Relaxed surfaces of LaNiSb (F-43m)

Miller indices refer to the conventional cell with roughly a = 6.6 Å. A slab's termination, or an adsorbate's site, needn't be the most stable one. Unless it was free, the lattice is the bulk crystal's, which may come from another functional.

A (100) slab (10 La, 10 Ni and 10 Sb atoms), relaxed in r2SCAN:
30
Lattice="6.603 0 0 0 6.603 0 0 0 32.1474" pbc="T T F"
Ni 1.651 4.952 8.66
La 6.539 0.064 9.439
La 3.366 3.238 9.439
Sb 0.008 3.309 9.54
Sb 3.293 6.595 9.54
Ni 1.651 1.651 11.131
Ni 4.952 4.952 11.133
Sb 6.588 0.014 12.744
Sb 3.317 3.287 12.744
La 0.016 3.316 12.796
La 3.286 6.588 12.796
Ni 4.952 1.651 14.407
Ni 1.651 4.952 14.451
Sb 3.299 0 16.074
La 6.599 0 16.074
Sb 0.003 3.301 16.074
La 3.306 3.301 16.074
Ni 1.651 1.651 17.696
Ni 4.952 4.952 17.74
La 3.286 0.015 19.351
La 0.016 3.287 19.351
Sb 3.317 3.316 19.403
Sb 6.588 6.589 19.403
Ni 4.952 1.651 21.015
Ni 1.651 4.952 21.016
Sb 3.293 0.008 22.607
Sb 0.008 3.294 22.607
La 3.366 3.365 22.709
La 6.539 6.539 22.709
Ni 1.651 1.651 23.487

A (100) slab (5 La, 5 Ni and 5 Sb atoms), relaxed in r2SCAN with the first 6 atoms held:
15
Lattice="4.669 0 0 0 4.669 0 0 0 30.4966" pbc="T T F"
Ni 2.334 0 12.772
La 0 0 14.423
Sb 2.334 2.334 14.423
Ni 0 2.334 16.074
Sb 0 0 17.724
La 2.334 2.334 17.724
La 0 0 7.811
Sb 2.334 2.334 7.894
Ni 0 2.334 9.463
Sb 0 0 11.099
La 2.334 2.334 11.144
Ni 2.334 0 19.341
La 0 0 21.017
Sb 2.334 2.334 21.013
Ni 0 2.334 21.985

A (110) slab (7 La, 7 Ni and 7 Sb atoms), relaxed in r2SCAN:
21
Lattice="4.669 0 0 0 6.603 0 0 0 29.647" pbc="T T F"
La 0 0.131 7.709
Sb 0 3.356 7.793
Ni 2.334 1.891 8.157
Ni 0 5.287 9.712
Sb 2.334 0.068 10.044
La 2.334 3.378 10.193
La 0 6.417 12.437
Ni 2.334 1.425 12.491
Sb 0 3.085 12.557
La 2.334 3.1 14.823
Ni 0 4.832 14.823
Sb 2.334 6.403 14.823
Sb 0 3.085 17.09
Ni 2.334 1.425 17.156
La 0 6.417 17.21
La 2.334 3.378 19.454
Sb 2.334 0.068 19.603
Ni 0 5.287 19.935
Ni 2.334 1.891 21.49
La 0 0.131 21.938
Sb 0 3.356 21.854

A (310) slab (10 La, 10 Ni and 10 Sb atoms), relaxed in r2SCAN:
30
Lattice="6.603 0 0 0 10.4402 0 0 0 25.0362" pbc="T T F"
Sb 6.477 7.076 7.829
La 3.129 7.234 7.77
Ni 5.145 1.626 8.566
Sb 3.365 10.308 8.833
La 0.122 10.196 8.896
Ni 1.451 5.308 9.214
Ni 4.616 8.059 9.55
La 3.35 3.074 9.788
Sb 0.107 3.086 9.891
Sb 3.278 6.184 10.887
Ni 1.768 1.007 10.97
La 6.564 6.283 11.002
Ni 4.879 4.096 11.85
La 3.445 9.327 11.99
Sb 0.165 9.447 12.127
Sb 3.466 2.037 12.909
La 0.144 2.157 13.046
Ni 1.578 7.389 13.187
La 3.262 5.202 14.035
Ni 5.069 0.037 14.066
Sb 6.579 5.3 14.149
Sb 3.408 8.398 15.145
La 0.049 8.41 15.248
Ni 1.315 3.425 15.486
Ni 4.753 6.177 15.823
La 3.424 1.288 16.141
Sb 0.063 1.176 16.203
Ni 1.844 9.858 16.47
Sb 3.175 4.409 17.208
La 6.431 4.25 17.266

A (210) slab (10 La, 10 Ni and 10 Sb atoms), relaxed in r2SCAN with the first 12 atoms held:
30
Lattice="6.603 0 0 -3.3015 7.3823 0 0 0 29.6664" pbc="T T F"
La 0 1.476 12.249
Sb 3.301 1.476 12.249
Ni 1.651 6.644 12.988
Sb 0 4.429 13.726
La 3.301 4.429 13.726
Ni 1.651 2.215 14.464
Sb 0 0 15.202
La 3.301 0 15.202
Ni -1.651 5.168 15.941
La 0 2.953 16.679
Sb 3.301 2.953 16.679
Ni 4.952 0.738 17.417
Sb -0.193 7.21 7.834
La 6.403 0.049 7.87
Ni 1.437 5.219 8.915
La 3.274 2.837 9.185
Sb -0.011 2.941 9.276
Ni 1.374 0.638 9.858
Sb 3.225 5.847 10.735
La -0.092 5.884 10.794
Ni 4.74 3.588 11.318
La 3.35 5.926 18.148
Sb 0.063 5.922 18.158
Ni 1.632 3.689 18.886
Sb 0.113 1.495 19.665
La 3.355 1.517 19.65
Ni -1.712 6.619 20
La 0.169 4.522 21.123
Sb 3.413 4.599 21.146
Ni 5.133 2.774 21.156
